Relaxed point defects in Bi2Ti4O11 (C2/m)

Each is one defect in a periodic cell, named by the atoms that it adds and removes. Nearby atoms may have rearranged, and its site needn't be the most stable one. Unless it was free, the lattice is the bulk crystal's, which may come from another functional.

Cu in place of one Bi atom (Bi9CuO55Ti20, charge -2), loosely relaxed in r2SCAN:
85
Lattice="-6.9028 0 7.4618 -7.821 0 -7.4557 -7.3619 -9.4413 0.003" pbc="T T T"
O -12.435 -5.679 -7.071
Ti -6.909 0.001 -5.882
O -13.874 -7.558 -5.674
O -11.033 -3.703 -4.988
O -15.76 -9.439 -4.791
O -8.404 -3.778 -4.835
O -12.914 -5.659 -4.263
O -12.936 -9.44 -4.223
Ti -12.764 -3.783 -3.968
Ti -12.855 -7.539 -3.9
Ti -9.76 -7.576 -3.55
Ti -17.066 -9.438 -3.521
Ti -9.73 -3.788 -3.506
O -17.01 -7.545 -3.192
O -9.61 -5.685 -3.236
O -9.652 -1.894 -3.196
O -14.167 -7.517 -2.654
O -14.102 -3.76 -2.655
O -6.806 -1.925 -2.661
O -11.508 -7.597 -2.484
O -11.483 -3.875 -2.492
O -4.148 -1.846 -2.488
O -18.83 -9.44 -2.445
O -15.97 -9.44 -1.83
O -8.657 -7.552 -1.797
O -15.994 -5.643 -1.833
O -8.636 -3.796 -1.836
Ti -8.244 -5.678 -1.652
Ti -15.682 -7.559 -1.562
Ti -15.605 -3.76 -1.648
Ti -8.318 -1.875 -1.569
Bi -12.131 -9.438 -1.028
Bi -19.429 -7.672 -1.029
Bi -12.124 -5.584 -1.008
Bi -4.761 -3.855 -1.016
Bi -12.065 -1.769 -1.032
O -17.4 -7.462 -0.427
O -10.074 -5.66 -0.381
O -10.037 -1.974 -0.432
O -2.739 -0.001 -0.393
O -7.468 -9.438 0.049
O -14.683 -7.469 -0.014
O -7.34 -5.669 -0.022
O -14.702 -3.774 -0.018
O -7.317 -1.967 -0.023
O -12.11 -0.001 0.329
O -11.976 -7.558 0.385
O -11.974 -3.761 0.389
O -4.611 -1.884 0.384
Bi -9.93 -7.501 1.023
Bi -17.279 -5.831 1.048
Bi -9.914 -3.599 1.044
Bi -2.563 -1.939 1.026
Ti -13.816 -7.546 1.62
Ti -6.451 -5.669 1.599
Ti -13.813 -3.774 1.604
Ti -6.455 -1.899 1.615
Cu -18.033 -9.43 1.808
O -13.388 -5.659 1.771
O -6.026 -3.783 1.765
O -13.415 -1.882 1.784
O -6.056 -0.001 1.792
O -10.58 -9.439 2.485
O -17.945 -7.518 2.456
O -10.571 -5.741 2.471
O -10.585 -1.91 2.452
O -15.3 -7.515 2.638
O -7.946 -5.66 2.621
O -7.941 -1.931 2.632
O -12.472 -7.558 3.217
O -12.449 -3.779 3.19
O -5.109 -1.88 3.214
Ti -12.304 -5.662 3.491
Ti -4.961 -0.002 3.478
Ti -12.395 -1.904 3.554
Ti -9.302 -1.861 3.907
Ti -9.271 -5.648 3.95
O -9.152 -3.755 4.229
O -9.1 -0.002 4.289
O -13.645 -5.675 4.801
O -13.596 -9.44 4.886
O -11.024 -5.566 4.968
O -8.195 -1.886 5.66
Ti -15.154 -9.44 5.827
O -9.616 -3.776 7.079

Cu in place of one Bi atom (Bi9CuO55Ti20), loosely relaxed in r2SCAN:
85
Lattice="-6.9028 0 7.4618 -7.821 0 -7.4557 -7.3619 -9.4413 0.003" pbc="T T T"
O -15.207 -9.44 -7.418
O -12.42 -5.633 -7.145
O -13.727 -7.593 -5.782
Ti -6.984 -0.004 -5.788
O -11.008 -3.806 -5.033
O -15.847 -9.272 -4.815
O -8.371 -3.867 -4.817
O -12.834 -5.71 -4.335
O -13.048 -9.413 -4.166
Ti -12.774 -3.818 -3.994
Ti -12.721 -7.568 -3.942
Ti -17.117 -9.427 -3.452
Ti -9.653 -7.547 -3.499
Ti -9.685 -3.79 -3.52
O -9.622 -5.68 -3.173
O -9.644 -1.887 -3.231
O -17.01 -7.554 -3.021
O -14.103 -3.925 -2.654
O -14.084 -7.42 -2.633
O -6.739 -2.009 -2.642
O -18.844 -9.397 -2.453
O -11.471 -3.859 -2.516
O -11.471 -7.526 -2.448
O -8.533 -0.019 -1.858
O -8.585 -7.543 -1.773
O -8.628 -3.779 -1.845
Ti -15.532 -7.575 -1.628
O -16.131 -5.7 -1.609
Ti -8.24 -5.631 -1.605
Ti -15.604 -3.817 -1.644
Ti -8.271 -1.887 -1.56
Bi -12.087 -1.901 -1.221
Bi -12.067 -5.65 -1.064
Bi -4.792 -3.807 -1.077
Bi -12.087 -9.408 -0.98
Bi -19.604 -7.675 -0.971
O -10.047 -1.956 -0.483
O -2.685 -0.041 -0.398
O -10.052 -5.638 -0.347
O -17.671 -7.865 -0.007
O -14.703 -7.547 0.019
O -7.317 -5.716 -0.004
O -14.747 -3.743 -0.003
O -7.312 -1.966 -0.011
O -12.059 -3.64 0.318
O -12.133 -0.208 0.295
O -11.95 -7.598 0.391
O -4.622 -1.857 0.394
Bi -9.873 -7.426 1.042
Bi -17.291 -5.574 0.984
Bi -2.576 -1.838 1.064
Bi -10.086 -3.386 1.158
Cu -17.973 -9.199 1.278
Ti -13.798 -7.534 1.617
Ti -6.446 -5.711 1.628
Ti -13.797 -3.765 1.57
Ti -6.469 -1.915 1.637
O -13.328 -5.648 1.74
O -6.054 -3.809 1.793
O -6.08 -0.011 1.82
O -13.545 -1.877 1.898
O -10.611 -1.477 2.325
O -10.534 -5.851 2.529
O -3.236 -0.009 2.494
O -17.861 -7.735 2.561
O -7.998 -1.971 2.599
O -15.243 -7.454 2.691
O -7.899 -5.811 2.694
O -12.225 -3.738 3.041
O -12.491 -7.549 3.249
O -5.107 -1.922 3.236
Ti -12.324 -9.424 3.456
Ti -12.312 -5.654 3.501
Ti -12.384 -1.871 3.537
Ti -9.297 -5.682 3.977
Ti -9.234 -1.828 3.993
O -9.124 -3.804 4.221
O -16.431 -9.437 4.301
O -13.65 -5.563 4.777
O -10.985 -1.926 4.901
O -6.221 -0.022 4.884
O -11.05 -5.605 5.001
O -8.139 -1.911 5.605
Ti -15.115 -9.435 5.846
O -9.631 -3.726 7.08

Cu in place of one Bi atom (Bi9CuO55Ti20, charge -1, atomic moments summing to 0.9 μB), loosely relaxed in r2SCAN:
85
Lattice="-6.9028 0 7.4618 -7.821 0 -7.4557 -7.3619 -9.4413 0.003" pbc="T T T"
O -12.435 -5.688 -7.07
Ti -14.296 -9.44 -5.862
O -13.882 -7.562 -5.666
O -11.036 -3.696 -4.985
O -15.774 -9.439 -4.807
O -8.405 -3.775 -4.835
O -12.895 -5.661 -4.268
O -12.881 -9.439 -4.248
Ti -12.77 -3.774 -3.965
Ti -12.869 -7.526 -3.889
Ti -17.09 -9.437 -3.51
Ti -9.733 -7.538 -3.503
Ti -9.731 -3.765 -3.511
O -17.012 -7.551 -3.192
O -9.628 -5.669 -3.243
O -9.65 -1.887 -3.197
O -14.174 -7.55 -2.657
O -14.107 -3.761 -2.655
O -6.811 -1.892 -2.664
O -11.506 -7.549 -2.497
O -11.487 -3.842 -2.48
O -4.143 -1.892 -2.5
O -11.489 -0.001 -2.451
O -15.997 -9.439 -1.812
O -8.668 -7.552 -1.822
O -15.978 -5.649 -1.844
O -8.621 -3.789 -1.845
Ti -8.241 -5.653 -1.643
Ti -15.599 -3.783 -1.636
Ti -8.319 -1.866 -1.556
Ti -15.684 -7.569 -1.548
Bi -12.11 -9.44 -1.033
Bi -19.431 -7.66 -0.999
Bi -12.116 -5.598 -1.025
Bi -4.752 -3.841 -1.032
Bi -12.068 -1.778 -1
O -17.389 -7.44 -0.428
O -10.069 -5.645 -0.378
O -10.026 -1.997 -0.432
O -2.712 0 -0.405
O -7.382 -9.44 -0.006
O -14.681 -7.469 -0.015
O -7.336 -5.67 -0.026
O -14.697 -3.77 -0.019
O -7.316 -1.967 -0.021
O -19.356 -9.44 0.413
O -11.973 -7.571 0.381
O -11.975 -3.753 0.39
O -4.611 -1.871 0.38
Bi -9.928 -7.491 1.035
Bi -2.565 -1.947 1.033
Bi -17.283 -5.811 1.066
Bi -9.917 -3.626 1.06
Ti -13.825 -7.545 1.625
Ti -6.45 -5.67 1.602
Ti -13.811 -3.772 1.609
Ti -6.462 -1.9 1.618
O -13.39 -5.658 1.771
O -6.027 -3.783 1.768
O -13.421 -1.877 1.791
O -6.07 0 1.786
Cu -18.016 -9.438 1.884
O -17.953 -7.594 2.419
O -10.59 -1.842 2.417
O -10.584 -9.438 2.485
O -10.576 -5.747 2.472
O -15.322 -7.507 2.634
O -7.949 -5.663 2.619
O -7.961 -1.936 2.628
O -12.477 -7.558 3.208
O -12.43 -3.777 3.187
O -5.114 -1.881 3.205
Ti -12.312 -5.672 3.491
Ti -4.972 -0.003 3.476
Ti -12.406 -1.918 3.567
Ti -9.271 -5.668 3.947
Ti -9.27 -1.898 3.955
O -9.167 -3.771 4.223
O -9.177 0 4.202
O -13.655 -9.439 4.827
O -13.652 -5.674 4.798
O -11.029 -5.598 4.977
O -8.205 -1.883 5.637
Ti -15.163 -9.438 5.821
O -9.609 -3.79 7.082
